Relaxed structures from a DFT study of Al on Hf's site in a stack of monoclinic HfO2(010) between Mo(110) electrodes

They can include metastable forms and reference structures, such as a clean host or a free molecule. Learned potentials proposed many of the starting structures, and made any amorphous part.

A periodic cell (AlHf55Mo75O112), relaxed in r2SCAN:
243
Lattice="10.59 0 0 -1.6816 10.0883 0 0.6864 0.2743 29.7696" pbc="T T T"
Mo 3.652 1.587 0.006
Mo 1.23 3.582 0.027
Mo 6.794 7.604 0.022
Mo 9.119 2.873 0.063
Mo 1.388 6.299 0.122
Mo 1.672 8.878 0.074
Mo 8.987 0.191 0.171
Mo 6.67 4.99 0.166
Mo 4.943 0.566 2.143
Mo 7.597 1.215 2.178
Mo -0.218 1.903 2.242
Mo 2.447 2.577 2.206
Mo 5.152 3.244 2.157
Mo 7.899 3.941 2.188
Mo -0.048 4.579 2.205
Mo 2.719 5.273 2.155
Mo 5.386 5.92 2.186
Mo 8.143 6.661 2.214
Mo 0.243 7.241 2.216
Mo 3.008 7.968 2.16
Mo 5.689 8.629 2.172
Mo 8.431 9.321 2.214
Mo 0.53 9.973 2.187
Mo 8.848 0.214 4.42
Mo 0.969 0.888 4.41
Mo 3.684 1.572 4.38
Mo 6.395 2.245 4.383
Mo 9.1 2.906 4.42
Mo 1.234 3.589 4.398
Mo 3.937 4.263 4.387
Mo 6.642 4.933 4.41
Mo 9.362 5.591 4.437
Mo 1.47 6.26 4.381
Mo 4.194 6.947 4.388
Mo 6.922 7.615 4.391
Mo -0.97 8.293 4.445
Mo 1.749 8.965 4.371
Mo 4.456 9.636 4.403
Mo 2.944 7.934 6.547
Mo 4.92 0.535 6.588
Mo 7.634 1.228 6.592
Mo 10.334 1.887 6.631
Mo 2.471 2.574 6.563
Mo 5.174 3.227 6.607
Mo 7.865 3.915 6.64
Mo -0.012 4.59 6.631
Mo 2.705 5.252 6.61
Mo 5.455 5.957 6.628
Mo 0.278 7.293 6.619
Mo 5.672 8.618 6.648
Mo 0.532 9.998 6.617
Mo 8.105 6.591 6.688
Mo 8.392 9.297 6.658
Mo 6.339 2.248 8.711
Mo 9.123 2.826 8.736
Mo 3.856 4.355 8.718
Mo 3.99 7.029 8.667
Mo 8.754 0.17 8.814
Mo 1.172 0.866 8.763
Mo 1.352 3.51 8.781
Mo 9.456 5.558 8.768
Mo -0.983 8.274 8.804
Mo 1.785 8.972 8.751
Mo 4.523 9.696 8.759
Mo 3.748 1.627 8.868
Mo 6.456 5.011 8.851
Mo 1.37 6.165 8.949
Mo 7.017 7.618 8.942
O 3.458 8.577 10.277
O 0.302 9.318 10.308
O 9.286 4.155 10.396
O 9.047 1.456 10.522
O 6.357 3.415 10.53
O 6.668 6.271 10.672
O 3.975 1.706 10.837
O 1.473 6.493 10.977
Hf -0.011 2.679 11.306
Hf 5.005 7.46 11.274
Hf -0.296 7.443 11.395
Hf 2.648 4.947 11.635
Hf 7.777 4.725 11.663
Hf 2.199 9.904 11.685
Al 5.317 2.544 11.803
Hf 7.456 9.917 11.797
O 0.247 0.875 12.293
O 4.412 5.877 12.314
O 5.578 0.857 12.399
O 9.635 5.863 12.385
O 1.344 3.57 12.635
O 6.051 8.541 12.679
O 4.043 3.471 12.808
O 0.786 8.549 12.787
O 8.694 8.492 12.777
O 6.588 3.43 12.923
O 9.259 3.432 12.866
O 3.383 8.509 12.902
O 2.871 0.873 13.198
O 8.169 0.852 13.256
O 7.149 5.872 13.266
O 1.948 5.853 13.377
Hf -0.533 9.891 13.84
Hf 0.112 4.896 13.873
Hf 5.394 4.886 13.915
Hf 4.733 9.868 13.9
Hf 2.772 2.602 14.287
Hf 8.054 2.609 14.35
Hf 7.313 7.618 14.301
Hf 2.028 7.654 14.321
O 1.026 1.565 14.892
O 0.144 6.654 14.91
O 5.439 6.669 14.91
O 6.337 1.522 15.001
O 8.719 9.031 15.314
O 1.529 3.981 15.421
O 4.173 3.992 15.361
O 9.481 4.003 15.364
O 0.771 9.045 15.428
O 3.424 9.047 15.403
O 6.092 9.012 15.414
O 6.811 4.011 15.482
O 3.666 1.575 15.82
O 8.984 1.567 15.847
O 8.122 6.605 15.842
O 2.823 6.621 15.895
Hf 0.148 2.6 16.454
Hf 5.428 2.599 16.484
Hf 4.61 7.641 16.5
Hf -0.681 7.655 16.468
Hf 2.837 4.85 16.91
Hf 8.141 4.852 16.922
Hf 2.032 9.906 16.911
Hf 7.334 9.902 16.896
O 10.785 0.841 17.516
O 4.631 5.873 17.534
O 9.921 5.894 17.533
O 5.451 0.863 17.573
O 1.429 3.466 17.941
O 0.605 8.511 17.942
O 5.891 8.513 17.948
O 4.073 3.467 18.04
O 6.724 3.455 17.97
O 9.377 3.46 18.016
O 8.538 8.507 18.012
O 3.247 8.513 18.053
O 2.824 0.849 18.437
O 8.115 0.839 18.425
O 7.264 5.892 18.439
O 1.986 5.886 18.455
Hf 0.209 4.86 19.062
Hf 5.5 4.853 19.078
Hf -0.624 9.901 19.058
Hf 4.665 9.898 19.077
Hf 2.791 2.598 19.51
Hf 8.094 2.595 19.494
Hf 1.951 7.64 19.512
Hf 7.242 7.643 19.498
O 1.028 1.566 20.116
O 0.177 6.616 20.123
O 5.466 6.611 20.136
O 6.334 1.554 20.155
O 9.509 3.991 20.519
O 8.666 9.025 20.512
O 1.574 3.995 20.626
O 4.221 3.989 20.562
O 6.867 3.989 20.624
O 0.723 9.034 20.626
O 3.374 9.03 20.558
O 6.016 9.021 20.637
O 3.669 1.572 21.05
O 8.985 1.557 21.006
O 8.113 6.602 21.028
O 2.818 6.606 21.061
Hf 0.157 2.61 21.65
Hf 5.456 2.6 21.666
Hf -0.714 7.646 21.653
Hf 4.588 7.627 21.684
Hf 8.154 4.848 22.093
Hf 2.876 4.856 22.121
Hf 2.01 9.892 22.097
Hf 7.301 9.897 22.074
O 5.464 0.848 22.734
O 10.774 0.829 22.679
O 4.655 5.869 22.74
O 9.936 5.871 22.688
O 6.762 3.45 23.132
O 9.396 3.433 23.137
O 1.48 3.481 23.133
O 0.556 8.522 23.141
O 3.2 8.504 23.236
O 5.839 8.496 23.176
O 8.491 8.486 23.171
O 4.121 3.466 23.261
O 8.109 0.797 23.612
O 2.889 0.796 23.686
O 2.03 5.897 23.692
O 7.298 5.882 23.674
Hf 0.219 4.883 24.231
Hf -0.7 9.908 24.242
Hf 5.543 4.833 24.296
Hf 4.598 9.905 24.266
Hf 2.856 2.573 24.686
Hf 8.176 2.563 24.654
Hf 1.858 7.669 24.711
Hf 7.191 7.665 24.686
O 1.084 1.608 25.17
O 0.096 6.65 25.247
O 6.419 1.511 25.36
O 5.413 6.596 25.355
O 9.531 4.009 25.572
O 8.529 9.073 25.644
O 6.94 3.897 25.784
O 4.314 4.036 25.834
O 3.239 9.063 25.773
O 1.624 3.939 25.898
O 0.567 8.99 25.873
O 5.88 8.991 25.892
O 9.247 1.498 26.094
O 3.884 1.675 26.248
O 2.694 6.659 26.336
O 7.997 6.691 26.309
Hf 4.454 7.663 26.806
Hf 0.35 2.566 26.895
Hf 9.738 7.691 26.869
Hf 5.697 2.569 26.988
Hf 8.296 4.835 27.162
Hf 2.968 4.858 27.202
Hf 1.564 10.148 27.239
Hf 7.003 10.062 27.221
O 1.501 1.021 27.609
O 10.044 5.834 27.636
O 7.198 1.312 27.915
O 9.35 3.267 27.925
O 4.546 5.986 28.055
O 6.656 4.089 28.292
O 8.516 9.047 28.309
O 4.953 0.318 28.402
Mo 1.704 1.276 29.641
Mo 10.056 6.008 29.631
Mo 5.035 9.969 29.562
Mo 4.564 4.469 29.669
Mo 4.98 7.277 29.721
Mo -0.3 8.566 29.711
Mo 7.175 2.478 29.753

A periodic cell (AlHf55Mo75O112), relaxed in r2SCAN:
243
Lattice="10.59 0 0 -1.6816 10.0883 0 0.6864 0.2743 29.7696" pbc="T T T"
Mo 3.659 1.649 0.011
Mo 6.48 2.262 0.001
Mo 1.232 3.627 0.043
Mo 6.797 7.661 0.03
Mo 9.133 2.93 0.072
Mo 1.388 6.36 0.127
Mo 1.689 8.946 0.08
Mo 8.997 0.247 0.179
Mo 6.67 5.05 0.158
Mo 4.94 0.635 2.159
Mo 7.595 1.283 2.183
Mo 2.443 2.643 2.215
Mo 5.152 3.312 2.168
Mo 7.899 4.007 2.193
Mo -0.047 4.648 2.212
Mo 2.719 5.341 2.165
Mo 5.387 5.986 2.192
Mo 8.144 6.727 2.219
Mo 0.242 7.314 2.21
Mo 3.006 8.033 2.17
Mo 5.687 8.696 2.18
Mo 8.432 9.393 2.219
Mo 0.527 10.039 2.188
Mo -0.22 1.968 2.26
Mo 8.836 0.294 4.43
Mo 0.97 0.974 4.429
Mo 3.682 1.645 4.387
Mo 6.397 2.328 4.396
Mo 9.088 2.988 4.427
Mo 1.23 3.664 4.414
Mo 3.935 4.332 4.39
Mo 6.643 5.016 4.412
Mo 9.359 5.672 4.436
Mo 1.473 6.332 4.394
Mo 4.198 7.027 4.394
Mo 6.919 7.695 4.391
Mo 1.746 9.039 4.379
Mo 4.453 9.721 4.416
Mo -0.967 8.379 4.454
Mo 4.914 0.617 6.605
Mo 7.633 1.333 6.629
Mo 10.315 1.973 6.639
Mo 2.5 2.676 6.614
Mo 5.165 3.321 6.632
Mo 7.883 4.018 6.647
Mo -0.01 4.677 6.635
Mo 2.706 5.34 6.592
Mo 5.444 6.042 6.606
Mo 0.272 7.39 6.615
Mo 2.947 8.011 6.551
Mo 0.542 10.091 6.641
Mo 8.113 6.702 6.699
Mo 5.668 8.715 6.652
Mo 8.369 9.378 6.657
Mo 1.027 1.008 8.682
Mo 4.04 7.07 8.656
Mo 1.747 9.035 8.697
Mo 8.745 0.284 8.82
Mo 6.278 2.295 8.77
Mo 1.331 3.594 8.754
Mo 3.939 4.402 8.807
Mo 6.486 5.115 8.837
Mo 9.529 5.709 8.771
Mo -0.953 8.399 8.843
Mo 4.509 9.759 8.797
Mo 9.064 2.98 8.868
Mo 1.436 6.255 8.921
Mo 7.016 7.689 8.948
Mo 3.807 1.783 9.017
O 7.299 3.549 10.037
O 3.509 8.572 10.274
O 9.647 4.322 10.419
O 0.486 9.148 10.421
O 9.043 1.482 10.577
O 6.733 6.259 10.683
O 3.569 1.489 10.966
O 1.46 6.412 10.975
Hf 0.048 2.597 11.328
Hf 5.019 7.384 11.266
Hf -0.296 7.388 11.408
Hf 2.672 4.875 11.61
Al 5.09 2.388 11.665
Hf 7.952 4.734 11.666
Hf 2.108 9.727 11.747
Hf 7.47 9.854 11.761
O 0.284 0.786 12.279
O 5.499 0.764 12.344
O 4.415 5.799 12.294
O 9.647 5.846 12.493
O 6.525 3.406 12.592
O 1.358 3.502 12.646
O 6.048 8.487 12.649
O 4 3.366 12.812
O 9.261 3.371 12.833
O 8.673 8.434 12.787
O 0.746 8.431 12.868
O 3.379 8.387 12.918
O 8.146 0.785 13.216
O 2.886 0.728 13.335
O 7.155 5.79 13.261
O 1.974 5.781 13.391
Hf 5.408 4.78 13.833
Hf 4.701 9.809 13.846
Hf 0.156 4.834 13.906
Hf -0.556 9.818 13.885
Hf 2.766 2.518 14.304
Hf 8.043 2.522 14.301
Hf 7.293 7.545 14.287
Hf 2.03 7.568 14.356
O 0.984 1.515 14.888
O 6.294 1.483 14.92
O 5.431 6.58 14.879
O 0.18 6.561 14.977
O 4.179 3.929 15.339
O 8.699 8.964 15.331
O 1.533 3.911 15.44
O 6.818 3.925 15.389
O 9.479 3.934 15.35
O 6.073 8.95 15.388
O 3.414 8.992 15.396
O 0.749 8.972 15.472
O 8.95 1.511 15.815
O 8.118 6.541 15.829
O 3.646 1.527 15.862
O 2.836 6.559 15.919
Hf 0.131 2.549 16.46
Hf 5.424 2.541 16.456
Hf -0.689 7.596 16.488
Hf 4.62 7.576 16.469
Hf 2.85 4.784 16.914
Hf 8.135 4.788 16.892
Hf 2.031 9.844 16.918
Hf 7.317 9.84 16.881
O 5.468 0.807 17.545
O 10.767 0.787 17.508
O 4.644 5.816 17.524
O 9.899 5.831 17.542
O 1.425 3.411 17.947
O 6.724 3.414 17.923
O 5.891 8.463 17.929
O 4.08 3.41 18.038
O 9.37 3.401 18.006
O 0.598 8.454 17.965
O 8.53 8.456 18.012
O 3.251 8.46 18.052
O 2.826 0.793 18.448
O 8.114 0.789 18.416
O 7.267 5.838 18.426
O 1.988 5.832 18.454
Hf 0.209 4.813 19.061
Hf 5.506 4.806 19.066
Hf 4.665 9.849 19.064
Hf -0.63 9.859 19.057
Hf 8.092 2.545 19.484
Hf 2.791 2.552 19.508
Hf 1.951 7.593 19.51
Hf 7.241 7.59 19.489
O 1.024 1.525 20.114
O 6.324 1.515 20.136
O 0.179 6.569 20.126
O 5.465 6.566 20.128
O 9.51 3.95 20.513
O 8.664 8.985 20.51
O 6.872 3.943 20.61
O 1.577 3.951 20.629
O 4.222 3.951 20.559
O 0.722 8.991 20.63
O 3.374 8.993 20.556
O 6.017 8.977 20.627
O 8.982 1.518 20.999
O 8.116 6.562 21.022
O 3.668 1.536 21.052
O 2.822 6.568 21.062
Hf 0.158 2.578 21.649
Hf -0.712 7.612 21.65
Hf 5.457 2.566 21.658
Hf 4.591 7.592 21.678
Hf 2.88 4.821 22.12
Hf 8.156 4.811 22.087
Hf 2.012 9.855 22.095
Hf 7.3 9.859 22.068
O 5.468 0.819 22.73
O 10.772 0.797 22.675
O 4.66 5.837 22.737
O 9.935 5.838 22.686
O 6.763 3.422 23.126
O 9.399 3.402 23.134
O 1.48 3.456 23.134
O 0.557 8.494 23.142
O 3.205 8.474 23.236
O 5.842 8.471 23.169
O 8.494 8.455 23.165
O 4.126 3.436 23.263
O 8.112 0.772 23.608
O 2.892 0.77 23.683
O 2.034 5.873 23.692
O 7.304 5.854 23.671
Hf 0.224 4.864 24.228
Hf -0.696 9.885 24.239
Hf 5.55 4.809 24.294
Hf 4.603 9.884 24.262
Hf 2.859 2.546 24.685
Hf 8.18 2.538 24.654
Hf 1.86 7.648 24.711
Hf 7.197 7.642 24.682
O 1.086 1.586 25.169
O 0.098 6.634 25.247
O 5.417 6.578 25.348
O 6.429 1.484 25.372
O 9.54 3.989 25.571
O 8.534 9.056 25.636
O 6.95 3.874 25.781
O 4.327 4.028 25.844
O 3.244 9.051 25.771
O 1.634 3.921 25.904
O 0.575 8.978 25.876
O 5.889 8.975 25.888
O 9.254 1.484 26.099
O 3.89 1.667 26.244
O 2.697 6.646 26.338
O 7.999 6.68 26.31
Hf 4.46 7.654 26.797
Hf 0.353 2.556 26.891
Hf 9.74 7.691 26.868
Hf 5.702 2.557 26.997
Hf 2.979 4.848 27.202
Hf 8.309 4.826 27.155
Hf 1.57 10.139 27.245
Hf 6.988 10.057 27.226
O 1.525 1.038 27.618
O 10.05 5.838 27.639
O 7.226 1.342 27.932
O 9.365 3.268 27.933
O 4.545 6.004 28.066
O 6.67 4.122 28.286
O 8.518 9.092 28.31
O 4.962 0.39 28.394
Mo 1.71 1.321 29.649
Mo 10.05 6.049 29.63
Mo 5.038 10.022 29.573
Mo 4.558 4.529 29.686
Mo 4.979 7.336 29.716
Mo -0.29 8.604 29.702

A periodic cell (AlHf55Mo75O112), relaxed in r2SCAN:
243
Lattice="10.59 0 0 -1.6816 10.0883 0 0.6864 0.2743 29.7696" pbc="T T T"
Mo 3.671 1.595 0.007
Mo 1.25 3.59 0.034
Mo 6.819 7.612 0.022
Mo 9.149 2.887 0.067
Mo 1.421 6.3 0.116
Mo 1.705 8.891 0.07
Mo 9.011 0.198 0.167
Mo 6.692 5.004 0.174
Mo 4.976 0.572 2.145
Mo 7.628 1.222 2.179
Mo -0.185 1.904 2.242
Mo 2.483 2.584 2.205
Mo 5.183 3.248 2.156
Mo 7.936 3.948 2.186
Mo -0.008 4.585 2.21
Mo 2.751 5.285 2.158
Mo 5.418 5.926 2.187
Mo 8.184 6.666 2.21
Mo 0.278 7.253 2.207
Mo 3.04 7.975 2.161
Mo 5.721 8.634 2.174
Mo 8.464 9.331 2.212
Mo 0.565 9.981 2.188
Mo 8.887 0.214 4.415
Mo 1.019 0.895 4.417
Mo 3.725 1.577 4.388
Mo 6.438 2.249 4.386
Mo 9.136 2.906 4.415
Mo 1.266 3.587 4.388
Mo 3.974 4.263 4.39
Mo 6.677 4.937 4.405
Mo 9.401 5.601 4.43
Mo 1.515 6.263 4.388
Mo 4.233 6.952 4.391
Mo 6.955 7.622 4.39
Mo -0.923 8.301 4.441
Mo 1.788 8.969 4.379
Mo 4.493 9.644 4.413
Mo 4.962 0.54 6.607
Mo 7.671 1.233 6.602
Mo 10.37 1.875 6.623
Mo 2.544 2.583 6.606
Mo 5.216 3.245 6.615
Mo 7.91 3.922 6.633
Mo 0.036 4.587 6.61
Mo 2.734 5.26 6.579
Mo 5.484 5.96 6.622
Mo 0.317 7.301 6.62
Mo 2.97 7.946 6.564
Mo 5.707 8.619 6.648
Mo 8.435 9.299 6.644
Mo 0.576 10.001 6.643
Mo 8.15 6.594 6.664
Mo 6.394 2.219 8.705
Mo 9.176 2.847 8.735
Mo 1.323 3.501 8.713
Mo 4.034 6.995 8.654
Mo 8.815 0.161 8.798
Mo 1.201 0.869 8.786
Mo 4 4.343 8.771
Mo 6.553 4.967 8.846
Mo 9.509 5.566 8.752
Mo -0.928 8.254 8.796
Mo 1.851 9.069 8.827
Mo 4.555 9.677 8.784
Mo 3.749 1.655 8.893
Mo 1.445 6.138 8.914
Mo 7.073 7.62 8.898
O 3.553 8.485 10.274
O 9.339 4.197 10.397
O 0.329 9.195 10.383
O 9.042 1.471 10.491
O 6.589 3.44 10.498
O 3.947 3.201 10.564
O 6.793 6.247 10.629
O 1.547 6.391 10.954
Hf 5.117 7.36 11.204
Hf -0.015 2.664 11.285
Hf -0.187 7.318 11.345
Hf 2.743 4.781 11.596
Al 5.317 2.739 11.721
Hf 7.849 4.74 11.728
Hf 2.069 9.821 11.709
Hf 7.383 9.925 11.783
O 5.333 0.988 12.21
O 0.16 0.876 12.315
O 4.453 5.818 12.264
O 9.628 5.862 12.44
O 1.35 3.528 12.616
O 5.941 8.569 12.651
O 0.694 8.491 12.822
O 8.568 8.529 12.821
O 9.256 3.419 12.871
O 6.578 3.485 12.906
O 3.247 8.597 12.914
O 4.061 3.46 12.986
O 2.765 0.893 13.09
O 8.02 0.902 13.169
O 7.101 5.918 13.264
O 1.971 5.822 13.37
Hf -0.615 9.871 13.829
Hf 4.618 9.939 13.822
Hf 0.147 4.875 13.885
Hf 5.374 4.889 13.965
Hf 2.742 2.579 14.318
Hf 8.017 2.616 14.342
Hf 1.984 7.614 14.334
Hf 7.245 7.657 14.303
O 0.985 1.538 14.906
O 6.253 1.557 14.945
O 0.139 6.62 14.939
O 5.378 6.687 14.916
O 8.665 9.038 15.337
O 1.512 3.958 15.422
O 4.152 4.009 15.444
O 9.46 4.002 15.364
O 0.719 9.041 15.425
O 3.377 9.052 15.391
O 6.01 9.069 15.37
O 6.79 4.012 15.473
O 3.638 1.554 15.811
O 8.933 1.562 15.822
O 8.081 6.617 15.833
O 2.78 6.628 15.926
Hf 0.109 2.595 16.456
Hf 5.394 2.603 16.5
Hf -0.72 7.656 16.467
Hf 4.562 7.665 16.496
Hf 2.815 4.852 16.93
Hf 8.117 4.865 16.919
Hf 1.991 9.89 16.908
Hf 7.284 9.9 16.888
O 10.727 0.847 17.525
O 9.884 5.9 17.54
O 5.419 0.86 17.564
O 4.594 5.893 17.555
O 1.397 3.469 17.94
O 0.568 8.51 17.944
O 5.861 8.522 17.933
O 6.695 3.465 17.963
O 9.345 3.463 18.014
O 8.502 8.51 18.013
O 4.048 3.463 18.061
O 3.211 8.521 18.058
O 8.076 0.848 18.419
O 2.785 0.853 18.427
O 7.236 5.897 18.44
O 1.955 5.887 18.474
Hf 0.18 4.863 19.066
Hf 5.471 4.862 19.082
Hf -0.659 9.905 19.055
Hf 4.635 9.905 19.078
Hf 2.762 2.595 19.518
Hf 8.066 2.599 19.496
Hf 1.921 7.642 19.522
Hf 7.217 7.647 19.502
O 1.001 1.566 20.119
O 0.148 6.62 20.129
O 5.444 6.618 20.143
O 6.303 1.562 20.151
O 9.485 3.994 20.521
O 8.64 9.029 20.515
O 1.549 3.995 20.63
O 4.196 3.996 20.572
O 6.843 3.992 20.627
O 0.696 9.039 20.628
O 3.35 9.034 20.562
O 5.991 9.029 20.633
O 8.959 1.56 21.005
O 8.089 6.607 21.03
O 3.646 1.574 21.051
O 2.794 6.612 21.069
Hf 0.133 2.614 21.655
Hf 5.433 2.608 21.671
Hf 4.566 7.632 21.69
Hf -0.738 7.652 21.659
Hf 2.856 4.858 22.125
Hf 8.133 4.852 22.096
Hf 1.989 9.894 22.1
Hf 7.279 9.9 22.076
O 10.751 0.833 22.682
O 5.444 0.854 22.736
O 4.635 5.874 22.747
O 9.914 5.875 22.691
O 9.376 3.438 23.139
O 1.46 3.485 23.136
O 6.743 3.456 23.137
O 0.538 8.527 23.143
O 3.183 8.509 23.24
O 5.822 8.502 23.175
O 8.472 8.492 23.173
O 4.103 3.47 23.264
O 8.091 0.804 23.613
O 2.871 0.802 23.687
O 2.012 5.901 23.695
O 7.281 5.887 23.678
Hf 0.202 4.888 24.233
Hf -0.715 9.914 24.245
Hf 5.527 4.839 24.3
Hf 4.583 9.913 24.268
Hf 2.844 2.577 24.693
Hf 8.163 2.567 24.662
Hf 1.845 7.672 24.715
Hf 7.176 7.669 24.692
O 1.072 1.613 25.173
O 0.082 6.657 25.246
O 6.408 1.515 25.364
O 5.401 6.603 25.359
O 9.519 4.013 25.576
O 8.516 9.078 25.647
O 6.93 3.9 25.796
O 4.305 4.041 25.837
O 3.225 9.072 25.777
O 1.615 3.943 25.906
O 0.557 8.996 25.875
O 5.869 8.999 25.893
O 9.241 1.502 26.094
O 3.878 1.68 26.248
O 2.687 6.663 26.336
O 7.988 6.695 26.311
Hf 4.443 7.675 26.812
Hf 0.342 2.568 26.901
Hf 9.731 7.696 26.871
Hf 5.689 2.568 26.999
Hf 8.288 4.842 27.17
Hf 2.964 4.863 27.206
Hf 1.569 10.146 27.24
Hf 7.005 10.061 27.222
O 1.512 1.033 27.611
O 10.042 5.836 27.629
O 7.214 1.328 27.915
O 9.343 3.274 27.933
O 4.54 6 28.059
O 6.64 4.105 28.311
O 8.533 9.058 28.308
O 4.971 0.339 28.39
Mo 1.725 1.28 29.643
Mo 10.099 6.02 29.619
Mo 5.059 9.983 29.56
Mo 4.609 4.466 29.651
Mo 5.012 7.287 29.718
Mo -0.26 8.571 29.704
Mo 7.207 2.483 29.757
